Relaxed structures from a DFT study of Cl at the (10-12)[1-210] symmetric tilt grain boundary in hcp Ru

They can include metastable forms and reference structures, such as a clean host or a free molecule. Learned potentials proposed many of the starting structures, and made any amorphous part.

A bicrystal and its third vector (ClRu127), relaxed in r2SCAN:
128
Lattice="5.4082 6.3328 0 -5.4082 6.3328 0 0 0 25.3751" pbc="T T T"
Ru 0 1.256 0
Ru -2.703 3.848 0
Ru 0.003 3.847 0
Ru 2.705 3.846 0
Ru -2.703 7.588 0
Ru 0.002 7.589 0
Ru 2.705 7.592 0
Ru -0.002 10.179 0
Ru -4.055 5.696 1.309
Ru -1.351 5.696 1.309
Ru 1.353 5.697 1.309
Ru 4.057 5.697 1.309
Ru -1.351 2.963 1.95
Ru 1.353 9.296 1.95
Ru 1.353 2.964 1.953
Ru -1.351 9.297 1.953
Ru 0 0.968 2.92
Ru -2.703 7.301 2.922
Ru 0.002 7.301 2.92
Ru 2.705 7.302 2.922
Ru -2.703 4.723 3.441
Ru 0.001 4.722 3.443
Ru 2.705 4.723 3.443
Ru 0 11.054 3.443
Ru -1.351 2.731 4.529
Ru 1.355 2.732 4.533
Ru -1.354 9.065 4.533
Ru 1.352 9.064 4.529
Ru -4.057 6.474 5.025
Ru -1.349 6.474 5.025
Ru 1.352 6.474 5.024
Ru 4.058 6.474 5.024
Ru -2.703 4.466 6.07
Ru 0.003 4.463 6.074
Ru 2.705 4.457 6.081
Ru 0 10.796 6.074
Ru 0.001 1.862 6.616
Ru -2.703 8.191 6.624
Ru 0 8.195 6.617
Ru 2.705 8.197 6.613
Ru -4.059 6.185 7.665
Ru -1.347 6.185 7.664
Ru 1.35 6.179 7.672
Ru 4.06 6.179 7.672
Ru -1.351 3.593 8.151
Ru 1.353 3.596 8.173
Ru -1.35 9.929 8.173
Ru 1.354 9.926 8.151
Ru 0.007 1.604 9.246
Ru -0.005 7.937 9.246
Ru 2.705 7.934 9.231
Ru -2.703 7.937 9.281
Ru 2.705 5.349 9.765
Ru -2.703 5.368 9.768
Ru -0.001 5.362 9.788
Ru 0.003 11.695 9.788
Ru -1.36 3.367 10.721
Ru 1.362 9.7 10.721
Ru 1.331 3.329 10.761
Ru -1.33 9.661 10.761
Ru -4.074 6.954 11.369
Ru -1.332 6.954 11.369
Ru 1.356 6.976 11.369
Ru 4.055 6.976 11.369
Ru -0.115 2.476 12.688
Ru -2.703 5.11 12.684
Ru 0.004 5.067 12.687
Ru 2.705 5.187 12.688
Ru 0.118 8.809 12.688
Ru 2.705 8.83 12.688
Cl -2.703 9.243 12.684
Ru -0.002 11.4 12.687
Ru -4.073 6.952 14.006
Ru -1.333 6.952 14.006
Ru 1.356 6.974 14.005
Ru 4.055 6.975 14.006
Ru 1.334 3.329 14.613
Ru -1.33 9.663 14.613
Ru -1.361 3.368 14.655
Ru 1.364 9.7 14.655
Ru 2.706 5.349 15.611
Ru -2.703 5.368 15.609
Ru 0 5.362 15.587
Ru 0.003 11.694 15.587
Ru 0.007 1.605 16.127
Ru -2.703 7.937 16.093
Ru -0.005 7.938 16.127
Ru 2.705 7.934 16.143
Ru -1.351 3.593 17.225
Ru 1.353 3.596 17.202
Ru -1.35 9.928 17.202
Ru 1.353 9.926 17.225
Ru -4.058 6.186 17.711
Ru -1.347 6.186 17.711
Ru 1.351 6.181 17.703
Ru 4.06 6.181 17.703
Ru 0.001 1.862 18.759
Ru -2.703 8.191 18.752
Ru 0.001 8.195 18.76
Ru 2.706 8.196 18.762
Ru -2.703 4.466 19.304
Ru 0.003 4.463 19.3
Ru 2.705 4.457 19.293
Ru -0.001 10.796 19.3
Ru -1.349 6.473 20.35
Ru -4.057 6.473 20.35
Ru 1.352 6.473 20.351
Ru 4.059 6.473 20.351
Ru -1.35 2.731 20.846
Ru 1.356 2.732 20.841
Ru -1.353 9.065 20.842
Ru 1.354 9.064 20.846
Ru -2.703 4.723 21.935
Ru 0.001 4.721 21.933
Ru 2.705 4.721 21.933
Ru 0.001 11.054 21.933
Ru 0 0.968 22.454
Ru -2.703 7.3 22.452
Ru 0.002 7.301 22.454
Ru 2.705 7.301 22.452
Ru -1.351 2.963 23.425
Ru 1.353 2.964 23.423
Ru -1.351 9.297 23.423
Ru 1.353 9.296 23.425
Ru -4.055 5.696 24.066
Ru -1.351 5.696 24.066
Ru 1.353 5.697 24.066
Ru 4.057 5.697 24.066

A bicrystal and its third vector (ClRu63), relaxed in r2SCAN:
64
Lattice="5.4082 0 0 2.7041 6.3328 0.0001 0 0.0002 25.3654" pbc="T T T"
Ru 2.707 1.26 0.001
Ru 5.411 1.257 0
Ru 2.707 3.846 0
Ru 5.412 3.847 0
Ru 4.059 5.699 1.309
Ru 6.764 5.699 1.309
Ru 1.354 2.965 1.953
Ru 4.06 2.965 1.952
Ru 2.707 0.97 2.921
Ru 5.411 0.966 2.922
Ru 2.707 4.72 3.446
Ru 5.411 4.725 3.444
Ru 1.354 2.731 4.531
Ru 4.06 2.731 4.531
Ru 1.358 0.141 5.028
Ru 4.056 0.141 5.028
Ru 2.707 4.464 6.075
Ru 5.411 4.46 6.077
Ru 2.707 1.862 6.619
Ru 5.411 1.864 6.612
Ru 4.064 6.185 7.668
Ru 6.758 6.185 7.668
Ru 4.064 3.603 8.165
Ru 6.758 3.603 8.165
Ru 5.411 1.593 9.245
Ru 2.707 1.612 9.253
Ru 2.707 5.343 9.749
Ru 5.411 5.381 9.807
Ru 4.053 3.329 10.748
Ru 6.77 3.329 10.748
Ru 1.328 0.642 11.354
Ru 4.087 0.642 11.354
Ru 2.707 2.434 12.682
Cl 5.411 2.998 12.685
Ru 2.707 5.071 12.683
Ru 5.411 5.244 12.683
Ru 1.328 0.642 14.012
Ru 4.087 0.642 14.011
Ru 4.052 3.329 14.618
Ru 6.771 3.329 14.618
Ru 2.707 5.343 15.617
Ru 5.411 5.381 15.559
Ru 2.707 1.612 16.113
Ru 5.411 1.594 16.121
Ru 4.064 3.603 17.201
Ru 6.759 3.603 17.201
Ru 4.065 6.185 17.698
Ru 6.758 6.185 17.698
Ru 2.707 1.862 18.747
Ru 5.411 1.864 18.755
Ru 2.707 4.464 19.291
Ru 5.411 4.46 19.289
Ru 1.358 0.141 20.338
Ru 4.056 0.141 20.338
Ru 1.354 2.731 20.835
Ru 4.06 2.731 20.835
Ru 2.707 4.72 21.92
Ru 5.411 4.725 21.923
Ru 2.707 0.97 22.445
Ru 5.411 0.966 22.444
Ru 1.354 2.965 23.414
Ru 4.06 2.965 23.414
Ru 4.059 5.699 24.057
Ru 6.764 5.7 24.057

A bicrystal and its third vector (ClRu31), relaxed in r2SCAN:
32
Lattice="2.7041 0 0 0 6.3328 0.0002 0 0.0007 25.4116" pbc="T T T"
Ru 2.704 1.257 0.001
Ru 2.704 3.845 0.001
Ru 1.352 5.701 1.311
Ru 1.352 2.969 1.952
Ru 0 0.97 2.923
Ru 0 4.724 3.449
Ru 1.352 2.734 4.529
Ru 1.352 0.146 5.027
Ru 0 4.464 6.079
Ru 0 1.859 6.622
Ru 1.352 6.182 7.673
Ru 1.352 3.607 8.146
Ru 0 1.609 9.273
Ru 0 5.374 9.797
Ru 1.352 3.32 10.717
Ru 1.352 0.623 11.349
Cl 2.704 2.856 12.707
Ru 0 5.194 12.707
Ru 1.352 0.624 14.064
Ru 1.352 3.322 14.697
Ru 0 5.375 15.616
Ru 0 1.61 16.14
Ru 1.352 3.608 17.267
Ru 1.352 6.183 17.741
Ru 2.704 1.86 18.792
Ru 0 4.465 19.334
Ru 1.352 0.147 20.386
Ru 1.352 2.735 20.885
Ru 2.704 4.726 21.965
Ru 2.704 0.972 22.49
Ru 1.352 2.971 23.461
Ru 1.352 5.702 24.103
